Relaxed structures from a DFT study of C at the Σ3 (111)[1-10] symmetric tilt grain boundary in bcc Mo

They can include metastable forms and reference structures, such as a clean host or a free molecule. Learned potentials proposed many of the starting structures, and made any amorphous part.

A periodic cell (1 C and 120 Mo atoms), relaxed in r2SCAN with the first 20 atoms held:
121
Lattice="8.9117 0 0 4.4559 7.7178 0 0 0 27.8113" pbc="T T T"
Mo 3.343 1.931 0.007
Mo 7.799 1.931 0.007
Mo 5.571 5.79 0.007
Mo 10.027 5.79 0.007
Mo 1.059 0.777 1.217
Mo 5.514 0.777 1.217
Mo 3.287 4.636 1.217
Mo 7.742 4.636 1.217
Mo 5.517 3.34 1.918
Mo 9.973 3.34 1.918
Mo 7.745 7.199 1.918
Mo 12.201 7.199 1.918
Mo 5.622 3.091 25.906
Mo 10.078 3.091 25.906
Mo 7.85 6.95 25.906
Mo 12.306 6.95 25.906
Mo 1.17 0.511 26.603
Mo 5.626 0.511 26.603
Mo 3.398 4.37 26.603
Mo 7.854 4.37 26.603
Mo 9.956 5.914 2.847
Mo 3.272 2.056 2.852
Mo 7.727 2.057 2.851
Mo 5.5 5.914 2.85
Mo 1.038 0.757 3.784
Mo 5.494 0.758 3.784
Mo 3.266 4.615 3.784
Mo 7.721 4.616 3.782
Mo 5.483 3.332 4.67
Mo 9.939 3.334 4.666
Mo 7.714 7.189 4.665
Mo 12.165 7.189 4.661
Mo 3.248 2.037 5.571
Mo 7.701 2.036 5.57
Mo 5.473 5.896 5.57
Mo 9.93 5.897 5.57
Mo 1.008 0.744 6.473
Mo 5.465 0.747 6.488
Mo 3.237 4.605 6.489
Mo 7.69 4.605 6.488
Mo 5.457 3.315 7.399
Mo 9.916 3.318 7.39
Mo 7.688 7.176 7.391
Mo 12.133 7.171 7.394
Mo 3.223 2.027 8.306
Mo 7.676 2.024 8.303
Mo 5.446 5.881 8.305
Mo 9.893 5.876 8.306
Mo 0.989 0.736 9.172
Mo 5.428 0.732 9.23
Mo 3.208 4.579 9.23
Mo 7.679 4.598 9.212
Mo 5.461 3.304 10.107
Mo 9.89 3.31 10.096
Mo 7.672 7.145 10.1
Mo 12.069 7.124 10.074
Mo 7.636 2.035 11.017
Mo 5.439 5.835 11.017
Mo 3.231 2.035 11.077
Mo 9.865 5.863 11.079
Mo 0.808 0.622 11.762
Mo 5.464 0.718 11.999
Mo 3.244 4.597 11.996
Mo 7.695 4.596 12.035
Mo 9.932 3.234 12.674
Mo 5.489 3.315 12.68
Mo 12.099 7.139 12.706
Mo 7.609 7.24 12.685
C 2.154 1.433 12.972
Mo 7.821 1.913 13.929
Mo 5.565 5.816 13.925
Mo 10.054 5.791 13.943
Mo 3.613 2.013 14.12
Mo 5.791 3.198 15.143
Mo 10.166 3.168 15.141
Mo 7.971 6.979 15.115
Mo 12.392 7.004 15.151
Mo 1.258 0.575 15.863
Mo 5.728 0.579 15.879
Mo 3.497 4.446 15.887
Mo 7.941 4.43 15.866
Mo 7.954 1.849 16.795
Mo 3.497 1.858 16.826
Mo 5.719 5.731 16.79
Mo 10.17 5.709 16.793
Mo 5.711 3.141 17.738
Mo 10.16 3.14 17.723
Mo 7.937 6.994 17.721
Mo 12.389 7 17.729
Mo 1.25 0.56 18.603
Mo 5.707 0.556 18.616
Mo 3.476 4.421 18.615
Mo 7.931 4.417 18.612
Mo 3.466 1.841 19.516
Mo 7.926 1.841 19.516
Mo 5.696 5.702 19.516
Mo 10.151 5.699 19.513
Mo 5.685 3.12 20.432
Mo 10.141 3.12 20.43
Mo 7.913 6.979 20.428
Mo 12.37 6.98 20.431
Mo 1.222 0.541 21.337
Mo 5.676 0.54 21.335
Mo 3.447 4.399 21.336
Mo 7.904 4.4 21.337
Mo 3.44 1.818 22.252
Mo 7.895 1.818 22.253
Mo 5.668 5.677 22.252
Mo 10.123 5.677 22.253
Mo 5.659 3.1 23.157
Mo 10.114 3.1 23.156
Mo 7.887 6.958 23.157
Mo 12.342 6.958 23.155
Mo 1.192 0.53 24.038
Mo 5.649 0.53 24.039
Mo 3.421 4.389 24.039
Mo 7.877 4.389 24.038
Mo 3.412 1.801 24.973
Mo 7.868 1.8 24.972
Mo 5.64 5.66 24.973
Mo 10.097 5.66 24.973

A periodic cell (1 C and 119 Mo atoms), relaxed in r2SCAN with the first 20 atoms held:
120
Lattice="8.9117 0 0 4.4559 7.7178 0 0 0 27.8113" pbc="T T T"
Mo 3.343 1.931 0.007
Mo 7.799 1.931 0.007
Mo 5.571 5.79 0.007
Mo 10.027 5.79 0.007
Mo 1.059 0.777 1.217
Mo 5.514 0.777 1.217
Mo 3.287 4.636 1.217
Mo 7.742 4.636 1.217
Mo 5.517 3.34 1.918
Mo 9.973 3.34 1.918
Mo 7.745 7.199 1.918
Mo 12.201 7.199 1.918
Mo 5.622 3.091 25.906
Mo 10.078 3.091 25.906
Mo 7.85 6.95 25.906
Mo 12.306 6.95 25.906
Mo 1.17 0.511 26.603
Mo 5.626 0.511 26.603
Mo 3.398 4.37 26.603
Mo 7.854 4.37 26.603
Mo 3.283 2.063 2.875
Mo 7.74 2.063 2.876
Mo 5.512 5.923 2.875
Mo 9.968 5.922 2.875
Mo 1.058 0.768 3.81
Mo 5.513 0.768 3.807
Mo 3.286 4.628 3.806
Mo 7.742 4.628 3.805
Mo 5.51 3.348 4.707
Mo 9.966 3.349 4.71
Mo 7.738 7.205 4.708
Mo 12.195 7.205 4.708
Mo 3.283 2.059 5.618
Mo 7.733 2.06 5.616
Mo 5.508 5.912 5.621
Mo 9.965 5.917 5.619
Mo 1.052 0.771 6.544
Mo 5.508 0.772 6.541
Mo 3.282 4.628 6.545
Mo 7.736 4.628 6.545
Mo 5.506 3.34 7.467
Mo 9.963 3.338 7.455
Mo 7.734 7.205 7.455
Mo 12.193 7.204 7.455
Mo 3.285 2.06 8.388
Mo 7.726 2.06 8.388
Mo 5.505 5.907 8.386
Mo 9.962 5.915 8.376
Mo 1.049 0.768 9.296
Mo 5.501 0.776 9.291
Mo 3.282 4.622 9.293
Mo 7.726 4.626 9.286
Mo 9.969 3.341 10.181
Mo 7.735 7.189 10.169
Mo 12.19 7.183 10.172
Mo 5.507 3.346 10.262
Mo 3.318 2.083 11.15
Mo 7.684 2.089 11.13
Mo 9.962 5.905 11.106
Mo 5.502 5.855 11.15
Mo 1.052 0.755 11.984
Mo 5.494 0.781 12.061
Mo 7.719 4.606 12.101
Mo 3.305 4.602 12.15
Mo 9.931 3.32 12.741
Mo 7.73 7.193 12.738
Mo 12.178 7.239 12.724
Mo 5.523 3.276 13.328
Mo 3.242 1.898 13.919
Mo 7.845 1.931 13.912
Mo 5.597 5.877 13.893
Mo 10.061 5.842 13.972
Mo 12.379 6.943 15.116
Mo 7.912 6.961 15.142
Mo 10.108 3.177 15.156
Mo 5.742 0.888 15.337
C 4.763 2.687 15.317
Mo 7.787 4.349 15.624
Mo 3.549 4.349 15.677
Mo 1.191 0.551 15.792
Mo 3.349 1.768 16.739
Mo 7.891 1.835 16.701
Mo 5.685 5.663 16.701
Mo 10.105 5.698 16.748
Mo 5.632 3.064 17.469
Mo 12.305 6.955 17.637
Mo 10.086 3.127 17.672
Mo 7.877 6.937 17.658
Mo 1.175 0.516 18.549
Mo 5.639 0.532 18.518
Mo 3.426 4.37 18.517
Mo 7.856 4.366 18.54
Mo 3.417 1.809 19.442
Mo 7.853 1.812 19.432
Mo 5.636 5.642 19.425
Mo 10.097 5.669 19.447
Mo 5.634 3.089 20.351
Mo 10.096 3.091 20.372
Mo 7.863 6.946 20.371
Mo 12.317 6.943 20.365
Mo 1.176 0.51 21.274
Mo 5.637 0.517 21.268
Mo 3.411 4.372 21.273
Mo 7.859 4.371 21.271
Mo 3.408 1.797 22.202
Mo 7.858 1.798 22.197
Mo 5.633 5.653 22.2
Mo 10.089 5.656 22.203
Mo 5.633 3.081 23.109
Mo 10.089 3.084 23.108
Mo 7.863 6.942 23.107
Mo 12.314 6.942 23.107
Mo 1.171 0.518 24.016
Mo 5.629 0.519 24.019
Mo 3.402 4.376 24.017
Mo 7.855 4.376 24.019
Mo 3.401 1.794 24.944
Mo 7.858 1.794 24.943
Mo 5.63 5.653 24.942
Mo 10.085 5.653 24.945

A periodic cell (1 C and 119 Mo atoms), relaxed in r2SCAN with the first 20 atoms held:
120
Lattice="8.9117 0 0 4.4559 7.7178 0 0 0 27.8113" pbc="T T T"
Mo 3.343 1.931 0.007
Mo 7.799 1.931 0.007
Mo 5.571 5.79 0.007
Mo 10.027 5.79 0.007
Mo 1.059 0.777 1.217
Mo 5.514 0.777 1.217
Mo 3.287 4.636 1.217
Mo 7.742 4.636 1.217
Mo 5.517 3.34 1.918
Mo 9.973 3.34 1.918
Mo 7.745 7.199 1.918
Mo 12.201 7.199 1.918
Mo 5.622 3.091 25.906
Mo 10.078 3.091 25.906
Mo 7.85 6.95 25.906
Mo 12.306 6.95 25.906
Mo 1.17 0.511 26.603
Mo 5.626 0.511 26.603
Mo 3.398 4.37 26.603
Mo 7.854 4.37 26.603
Mo 3.285 2.057 2.879
Mo 7.742 2.058 2.879
Mo 5.514 5.917 2.88
Mo 9.97 5.916 2.878
Mo 1.062 0.76 3.806
Mo 5.518 0.76 3.804
Mo 3.291 4.617 3.804
Mo 7.745 4.618 3.805
Mo 5.515 3.334 4.713
Mo 9.972 3.335 4.716
Mo 7.745 7.193 4.715
Mo 12.198 7.192 4.715
Mo 3.29 2.043 5.622
Mo 7.741 2.043 5.621
Mo 5.515 5.897 5.618
Mo 9.972 5.899 5.618
Mo 1.06 0.753 6.548
Mo 7.742 4.607 6.549
Mo 5.517 0.752 6.553
Mo 3.291 4.606 6.55
Mo 7.746 7.174 7.447
Mo 12.2 7.175 7.449
Mo 5.518 3.319 7.468
Mo 9.973 3.323 7.457
Mo 3.302 2.038 8.392
Mo 7.734 2.039 8.395
Mo 5.518 5.877 8.379
Mo 9.975 5.877 8.378
Mo 1.063 0.743 9.274
Mo 5.517 0.749 9.283
Mo 3.305 4.588 9.305
Mo 7.733 4.588 9.304
Mo 9.98 3.314 10.196
Mo 7.773 7.155 10.155
Mo 12.181 7.154 10.164
Mo 5.516 3.31 10.335
Mo 3.304 1.982 11.121
Mo 7.73 1.979 11.12
Mo 5.52 5.947 11.081
Mo 9.983 5.85 11.077
Mo 1.072 0.704 12.031
Mo 5.525 0.797 12.166
Mo 7.606 4.448 12.196
Mo 3.481 4.405 12.277
C 5.546 4.225 12.475
Mo 9.963 3.26 12.718
Mo 7.798 7.108 12.666
Mo 12.167 7.111 12.678
Mo 3.296 1.862 13.921
Mo 7.86 1.858 13.926
Mo 10.032 5.728 13.862
Mo 5.58 5.888 13.91
Mo 5.592 3.206 14.459
Mo 10.095 3.105 15.121
Mo 7.849 6.989 15.086
Mo 12.308 6.978 15.092
Mo 5.621 0.585 15.695
Mo 3.422 4.406 15.741
Mo 7.819 4.398 15.707
Mo 1.165 0.549 15.849
Mo 3.456 1.854 16.679
Mo 7.795 1.857 16.673
Mo 5.627 5.641 16.682
Mo 10.078 5.691 16.722
Mo 5.626 3.107 17.561
Mo 7.858 6.973 17.644
Mo 10.076 3.122 17.661
Mo 12.299 6.977 17.651
Mo 1.169 0.54 18.529
Mo 5.626 0.544 18.539
Mo 3.405 4.394 18.533
Mo 7.846 4.393 18.532
Mo 3.406 1.826 19.434
Mo 7.845 1.827 19.435
Mo 5.626 5.673 19.434
Mo 10.081 5.681 19.446
Mo 5.625 3.107 20.356
Mo 10.082 3.103 20.37
Mo 7.849 6.964 20.368
Mo 12.313 6.962 20.369
Mo 1.17 0.526 21.279
Mo 5.626 0.528 21.277
Mo 3.399 4.386 21.28
Mo 7.852 4.386 21.279
Mo 3.403 1.81 22.205
Mo 7.85 1.81 22.203
Mo 5.627 5.663 22.206
Mo 10.082 5.667 22.204
Mo 5.627 3.091 23.117
Mo 10.082 3.092 23.114
Mo 7.856 6.951 23.113
Mo 12.309 6.951 23.114
Mo 1.168 0.524 24.013
Mo 5.625 0.524 24.018
Mo 3.396 4.384 24.017
Mo 7.852 4.383 24.017
Mo 3.399 1.797 24.948
Mo 7.855 1.798 24.949
Mo 5.627 5.657 24.947
Mo 10.082 5.656 24.947

A periodic cell (1 C and 120 Mo atoms), relaxed in r2SCAN with the first 20 atoms held:
121
Lattice="8.9117 0 0 4.4559 7.7178 0 0 0 27.8113" pbc="T T T"
Mo 3.343 1.931 0.007
Mo 7.799 1.931 0.007
Mo 5.571 5.79 0.007
Mo 10.027 5.79 0.007
Mo 1.059 0.777 1.217
Mo 5.514 0.777 1.217
Mo 3.287 4.636 1.217
Mo 7.742 4.636 1.217
Mo 5.517 3.34 1.918
Mo 9.973 3.34 1.918
Mo 7.745 7.199 1.918
Mo 12.201 7.199 1.918
Mo 5.622 3.091 25.906
Mo 10.078 3.091 25.906
Mo 7.85 6.95 25.906
Mo 12.306 6.95 25.906
Mo 1.17 0.511 26.603
Mo 5.626 0.511 26.603
Mo 3.398 4.37 26.603
Mo 7.854 4.37 26.603
Mo 3.302 2.052 2.849
Mo 7.759 2.053 2.849
Mo 5.53 5.911 2.846
Mo 9.987 5.909 2.849
Mo 1.092 0.75 3.783
Mo 5.549 0.75 3.783
Mo 3.321 4.609 3.783
Mo 7.776 4.609 3.781
Mo 5.556 3.324 4.664
Mo 10.012 3.322 4.668
Mo 7.781 7.179 4.662
Mo 12.242 7.18 4.66
Mo 3.338 2.026 5.566
Mo 7.796 2.025 5.566
Mo 5.568 5.885 5.567
Mo 10.025 5.884 5.567
Mo 1.125 0.731 6.485
Mo 5.582 0.729 6.47
Mo 3.354 4.59 6.486
Mo 7.813 4.588 6.486
Mo 5.589 3.299 7.385
Mo 10.05 3.296 7.395
Mo 7.818 7.159 7.386
Mo 12.284 7.153 7.389
Mo 3.374 2.006 8.299
Mo 7.835 2.003 8.3
Mo 5.618 5.855 8.301
Mo 10.064 5.86 8.3
Mo 1.171 0.708 9.226
Mo 5.61 0.713 9.164
Mo 3.393 4.557 9.225
Mo 7.831 4.574 9.207
Mo 5.63 3.286 10.092
Mo 10.054 3.284 10.104
Mo 7.845 7.117 10.092
Mo 12.365 7.097 10.067
Mo 7.887 2.012 11.014
Mo 10.078 5.801 11.012
Mo 3.369 2.005 11.061
Mo 5.658 5.828 11.079
Mo 5.82 0.583 11.743
Mo 1.147 0.691 11.988
Mo 3.379 4.57 11.988
Mo 7.833 4.565 12.037
Mo 5.585 3.183 12.669
Mo 10.046 3.282 12.68
Mo 12.344 7.107 12.7
Mo 7.916 7.208 12.671
C 4.446 1.387 12.9
Mo 7.778 1.907 13.932
Mo 10.038 5.816 13.93
Mo 5.549 5.795 13.957
Mo 3.09 2.045 14.118
Mo 5.525 3.206 15.142
Mo 7.708 6.995 15.12
Mo 9.875 3.224 15.155
Mo 12.199 7.025 15.155
Mo 1.043 0.601 15.893
Mo 5.51 0.597 15.873
Mo 3.274 4.466 15.899
Mo 7.739 4.454 15.884
Mo 3.282 1.878 16.825
Mo 7.731 1.868 16.802
Mo 5.515 5.735 16.806
Mo 9.969 5.753 16.799
Mo 5.527 3.16 17.73
Mo 9.976 3.16 17.746
Mo 7.75 7.013 17.727
Mo 12.21 7.017 17.733
Mo 1.075 0.576 18.62
Mo 5.53 0.578 18.609
Mo 3.304 4.437 18.62
Mo 7.762 4.435 18.619
Mo 3.317 1.856 19.52
Mo 7.769 1.855 19.521
Mo 5.543 5.715 19.518
Mo 9.999 5.718 19.52
Mo 5.556 3.134 20.434
Mo 10.011 3.134 20.437
Mo 7.783 6.992 20.433
Mo 12.238 6.993 20.435
Mo 1.112 0.551 21.339
Mo 5.565 0.552 21.341
Mo 3.34 4.41 21.339
Mo 7.795 4.411 21.341
Mo 3.35 1.826 22.255
Mo 7.806 1.826 22.256
Mo 5.579 5.686 22.257
Mo 10.034 5.686 22.256
Mo 5.59 3.107 23.16
Mo 10.045 3.107 23.16
Mo 7.817 6.965 23.16
Mo 12.274 6.965 23.158
Mo 1.14 0.536 24.04
Mo 5.596 0.535 24.039
Mo 3.368 4.394 24.04
Mo 7.824 4.394 24.039
Mo 3.384 1.804 24.975
Mo 7.839 1.803 24.974
Mo 5.611 5.662 24.974
Mo 10.068 5.663 24.974

A periodic cell (1 C and 120 Mo atoms), relaxed in r2SCAN with the first 20 atoms held:
121
Lattice="8.9117 0 0 4.4559 7.7178 0 0 0 27.8113" pbc="T T T"
Mo 3.343 1.931 0.007
Mo 7.799 1.931 0.007
Mo 5.571 5.79 0.007
Mo 10.027 5.79 0.007
Mo 1.059 0.777 1.217
Mo 5.514 0.777 1.217
Mo 3.287 4.636 1.217
Mo 7.742 4.636 1.217
Mo 5.517 3.34 1.918
Mo 9.973 3.34 1.918
Mo 7.745 7.199 1.918
Mo 12.201 7.199 1.918
Mo 5.622 3.091 25.906
Mo 10.078 3.091 25.906
Mo 7.85 6.95 25.906
Mo 12.306 6.95 25.906
Mo 1.17 0.511 26.603
Mo 5.626 0.511 26.603
Mo 3.398 4.37 26.603
Mo 7.854 4.37 26.603
Mo 3.286 2.042 2.848
Mo 7.742 2.041 2.848
Mo 5.513 5.901 2.849
Mo 9.97 5.901 2.848
Mo 1.062 0.731 3.782
Mo 5.519 0.731 3.783
Mo 3.291 4.59 3.783
Mo 7.746 4.591 3.783
Mo 5.516 3.298 4.663
Mo 9.971 3.298 4.662
Mo 7.744 7.156 4.663
Mo 12.199 7.157 4.665
Mo 3.287 1.994 5.567
Mo 7.744 1.996 5.565
Mo 5.515 5.854 5.565
Mo 9.972 5.853 5.566
Mo 1.061 0.694 6.483
Mo 5.516 0.694 6.483
Mo 3.289 4.55 6.482
Mo 7.745 4.552 6.481
Mo 5.518 3.253 7.388
Mo 9.973 3.253 7.388
Mo 7.746 7.111 7.385
Mo 12.201 7.11 7.387
Mo 3.289 1.953 8.304
Mo 7.746 1.953 8.304
Mo 5.516 5.81 8.303
Mo 9.976 5.809 8.303
Mo 1.06 0.649 9.203
Mo 5.519 0.649 9.203
Mo 3.29 4.506 9.214
Mo 7.746 4.51 9.203
Mo 5.524 3.209 10.093
Mo 9.972 3.209 10.096
Mo 7.748 7.063 10.078
Mo 12.204 7.069 10.09
Mo 3.291 1.908 10.999
Mo 7.748 1.911 11.016
Mo 5.506 5.764 11.02
Mo 9.989 5.762 11.023
Mo 1.063 0.605 11.931
Mo 5.527 0.604 11.927
Mo 7.751 4.475 11.937
Mo 3.296 4.472 11.951
Mo 5.565 3.183 12.683
Mo 9.934 3.18 12.7
Mo 7.751 6.937 12.666
Mo 12.206 7.05 12.67
Mo 3.324 1.644 13.706
Mo 7.793 1.902 13.867
Mo 5.537 5.774 13.892
Mo 10.054 5.775 13.892
C 3.393 3.136 14.936
Mo 7.841 7.042 15.143
Mo 12.3 7.121 15.127
Mo 5.52 3.229 15.154
Mo 10.172 3.231 15.156
Mo 1.148 0.628 15.837
Mo 5.623 0.625 15.836
Mo 7.843 4.484 15.786
Mo 3.388 4.734 16.082
Mo 7.846 1.97 16.745
Mo 3.392 1.898 16.766
Mo 5.658 5.808 16.813
Mo 10.034 5.809 16.812
Mo 5.634 3.217 17.731
Mo 10.057 3.218 17.732
Mo 7.844 7.048 17.721
Mo 12.301 7.143 17.758
Mo 1.17 0.644 18.599
Mo 5.614 0.644 18.599
Mo 7.848 4.478 18.617
Mo 3.393 4.485 18.662
Mo 3.393 1.905 19.526
Mo 7.848 1.921 19.522
Mo 5.622 5.769 19.525
Mo 10.075 5.769 19.524
Mo 5.621 3.174 20.439
Mo 10.078 3.174 20.439
Mo 7.85 7.038 20.428
Mo 12.305 7.045 20.434
Mo 1.166 0.59 21.339
Mo 5.623 0.59 21.338
Mo 7.851 4.452 21.338
Mo 3.394 4.452 21.354
Mo 3.395 1.857 22.257
Mo 7.851 1.857 22.256
Mo 5.624 5.718 22.256
Mo 10.079 5.718 22.256
Mo 5.627 3.13 23.16
Mo 10.078 3.129 23.161
Mo 7.852 6.99 23.156
Mo 12.308 6.992 23.164
Mo 1.167 0.553 24.04
Mo 5.622 0.553 24.04
Mo 3.395 4.413 24.04
Mo 7.85 4.412 24.042
Mo 3.398 1.814 24.973
Mo 7.854 1.814 24.977
Mo 5.627 5.673 24.974
Mo 10.081 5.673 24.974

A periodic cell (1 C and 120 Mo atoms), relaxed in r2SCAN with the first 20 atoms held:
121
Lattice="8.9117 0 0 4.4559 7.7178 0 0 0 27.8113" pbc="T T T"
Mo 3.343 1.931 0.007
Mo 7.799 1.931 0.007
Mo 5.571 5.79 0.007
Mo 10.027 5.79 0.007
Mo 1.059 0.777 1.217
Mo 5.514 0.777 1.217
Mo 3.287 4.636 1.217
Mo 7.742 4.636 1.217
Mo 5.517 3.34 1.918
Mo 9.973 3.34 1.918
Mo 7.745 7.199 1.918
Mo 12.201 7.199 1.918
Mo 5.622 3.091 25.906
Mo 10.078 3.091 25.906
Mo 7.85 6.95 25.906
Mo 12.306 6.95 25.906
Mo 1.17 0.511 26.603
Mo 5.626 0.511 26.603
Mo 3.398 4.37 26.603
Mo 7.854 4.37 26.603
Mo 9.968 5.919 2.85
Mo 3.284 2.061 2.851
Mo 7.74 2.06 2.852
Mo 5.512 5.919 2.851
Mo 1.06 0.764 3.782
Mo 5.515 0.765 3.783
Mo 3.288 4.623 3.782
Mo 7.743 4.623 3.784
Mo 5.512 3.342 4.67
Mo 9.969 3.343 4.669
Mo 7.74 7.2 4.667
Mo 12.195 7.199 4.668
Mo 3.281 2.049 5.569
Mo 7.742 2.048 5.566
Mo 5.51 5.912 5.569
Mo 9.968 5.909 5.57
Mo 1.054 0.762 6.485
Mo 5.512 0.761 6.487
Mo 3.281 4.622 6.489
Mo 7.741 4.62 6.487
Mo 5.514 3.331 7.376
Mo 9.965 3.333 7.394
Mo 7.74 7.192 7.392
Mo 12.194 7.194 7.395
Mo 3.277 2.043 8.304
Mo 7.746 2.041 8.308
Mo 5.509 5.91 8.304
Mo 9.969 5.903 8.313
Mo 5.508 0.747 9.21
Mo 1.055 0.754 9.213
Mo 3.277 4.616 9.211
Mo 7.744 4.62 9.21
Mo 5.504 3.327 10.033
Mo 9.975 3.332 10.114
Mo 7.736 7.182 10.091
Mo 12.19 7.167 10.114
Mo 3.267 2.045 11.033
Mo 7.755 2.027 11.004
Mo 5.494 5.9 11.034
Mo 9.975 5.889 11.051
Mo 5.501 0.713 11.945
Mo 7.756 4.623 11.949
Mo 1.047 0.744 11.964
Mo 3.288 4.597 12.035
Mo 5.555 3.281 12.487
Mo 9.93 3.31 12.707
Mo 7.737 7.17 12.671
Mo 12.178 7.206 12.711
Mo 3.239 1.905 13.884
Mo 7.723 1.973 13.907
Mo 9.987 5.807 13.931
Mo 5.54 5.88 13.886
Mo 5.171 3.403 14.833
Mo 7.834 6.976 15.116
Mo 10.028 3.132 15.153
Mo 12.27 7.001 15.156
C 6.673 2.503 15.707
Mo 5.603 0.615 15.803
Mo 7.777 4.383 15.826
Mo 1.186 0.534 15.858
Mo 3.234 4.492 15.905
Mo 3.367 1.835 16.771
Mo 5.599 5.703 16.779
Mo 10.039 5.704 16.807
Mo 8.029 1.72 16.928
Mo 5.63 3.103 17.63
Mo 7.861 6.966 17.702
Mo 10.095 3.12 17.756
Mo 12.304 6.95 17.753
Mo 1.21 0.508 18.641
Mo 5.631 0.538 18.601
Mo 3.402 4.386 18.614
Mo 7.85 4.381 18.602
Mo 3.418 1.818 19.501
Mo 5.634 5.655 19.501
Mo 10.074 5.68 19.522
Mo 7.855 1.816 19.56
Mo 5.63 3.097 20.415
Mo 10.089 3.096 20.439
Mo 7.868 6.949 20.426
Mo 12.316 6.952 20.438
Mo 1.183 0.515 21.338
Mo 5.625 0.522 21.337
Mo 3.404 4.379 21.336
Mo 7.854 4.383 21.338
Mo 3.406 1.801 22.249
Mo 5.633 5.659 22.249
Mo 7.856 1.801 22.26
Mo 10.086 5.66 22.256
Mo 5.628 3.087 23.158
Mo 10.085 3.086 23.159
Mo 7.857 6.946 23.156
Mo 12.314 6.946 23.157
Mo 1.173 0.519 24.041
Mo 5.626 0.521 24.04
Mo 3.399 4.38 24.04
Mo 7.853 4.379 24.04
Mo 3.4 1.796 24.972
Mo 7.856 1.795 24.974
Mo 5.628 5.655 24.971
Mo 10.084 5.655 24.973

A slab (1 C and 120 Mo atoms), relaxed in r2SCAN with the first 20 atoms held:
121
Lattice="8.9117 0 0 4.4559 7.7178 0 0 0 39.11" pbc="T T F"
Mo 5.629 3.098 18.113
Mo 10.085 3.098 18.113
Mo 7.857 6.957 18.113
Mo 12.313 6.957 18.113
Mo 1.177 0.522 18.783
Mo 5.633 0.522 18.783
Mo 3.405 4.381 18.783
Mo 7.861 4.381 18.783
Mo 3.335 1.945 20.019
Mo 7.791 1.945 20.019
Mo 5.563 5.804 20.019
Mo 10.019 5.804 20.019
Mo 1.04 0.786 21.205
Mo 5.496 0.786 21.205
Mo 3.268 4.644 21.205
Mo 7.724 4.644 21.205
Mo 5.498 3.351 21.928
Mo 9.954 3.351 21.928
Mo 7.726 7.21 21.928
Mo 12.182 7.21 21.928
Mo 3.405 1.8 6.502
Mo 7.861 1.8 6.502
Mo 5.633 5.658 6.502
Mo 10.089 5.658 6.502
Mo 5.633 3.09 7.223
Mo 10.089 3.09 7.222
Mo 7.861 6.949 7.222
Mo 12.317 6.949 7.222
Mo 1.177 0.516 7.932
Mo 5.633 0.516 7.932
Mo 3.405 4.375 7.932
Mo 7.861 4.375 7.932
Mo 3.405 1.804 8.953
Mo 7.861 1.804 8.953
Mo 5.633 5.663 8.953
Mo 10.089 5.663 8.953
Mo 5.633 3.09 9.841
Mo 10.089 3.09 9.841
Mo 7.861 6.949 9.841
Mo 12.317 6.949 9.841
Mo 1.178 0.519 10.789
Mo 5.634 0.519 10.789
Mo 3.406 4.378 10.789
Mo 7.861 4.378 10.789
Mo 3.406 1.806 11.691
Mo 7.862 1.806 11.691
Mo 5.634 5.665 11.691
Mo 10.089 5.665 11.691
Mo 5.634 3.089 12.615
Mo 10.09 3.089 12.614
Mo 7.862 6.948 12.614
Mo 12.318 6.948 12.614
Mo 1.178 0.517 13.51
Mo 5.634 0.516 13.51
Mo 3.406 4.375 13.51
Mo 7.862 4.375 13.51
Mo 3.407 1.801 14.42
Mo 7.863 1.801 14.42
Mo 5.635 5.66 14.42
Mo 10.09 5.66 14.42
Mo 5.635 3.09 15.32
Mo 10.091 3.09 15.32
Mo 7.863 6.949 15.32
Mo 12.319 6.949 15.32
Mo 1.176 0.524 16.22
Mo 5.632 0.524 16.22
Mo 3.404 4.383 16.22
Mo 7.86 4.383 16.22
Mo 3.407 1.802 17.154
Mo 7.863 1.802 17.154
Mo 5.635 5.66 17.154
Mo 10.091 5.661 17.154
Mo 3.266 2.074 22.864
Mo 7.721 2.074 22.862
Mo 5.493 5.931 22.864
Mo 9.95 5.932 22.862
Mo 1.041 0.781 23.796
Mo 5.496 0.782 23.797
Mo 3.27 4.64 23.795
Mo 7.725 4.641 23.797
Mo 5.495 3.359 24.686
Mo 9.948 3.36 24.684
Mo 7.723 7.217 24.681
Mo 12.175 7.219 24.683
Mo 3.262 2.072 25.585
Mo 7.722 2.072 25.586
Mo 5.49 5.932 25.585
Mo 9.952 5.929 25.583
Mo 1.042 0.782 26.493
Mo 5.49 0.783 26.497
Mo 3.268 4.642 26.498
Mo 7.723 4.647 26.498
Mo 5.492 3.36 27.409
Mo 9.945 3.359 27.419
Mo 7.729 7.213 27.403
Mo 12.174 7.221 27.419
Mo 3.254 2.075 28.326
Mo 7.725 2.07 28.318
Mo 5.486 5.939 28.327
Mo 9.966 5.922 28.321
Mo 1.045 0.78 29.224
Mo 5.492 0.792 29.247
Mo 7.713 4.64 29.246
Mo 3.251 4.65 29.263
Mo 5.466 3.372 30.14
Mo 7.775 7.186 30.128
Mo 9.933 3.338 30.187
Mo 12.186 7.238 30.187
Mo 3.266 2.126 31.118
Mo 5.443 5.898 31.119
Mo 9.992 5.904 31.149
Mo 7.674 2.095 31.169
Mo 1.247 0.662 31.826
Mo 5.45 0.794 31.863
Mo 3.243 4.656 31.93
Mo 7.691 4.678 31.86
Mo 5.473 3.366 32.611
Mo 7.823 7.152 32.633
Mo 9.768 3.243 32.707
Mo 12.187 7.423 32.711
C 8.654 1.527 32.98
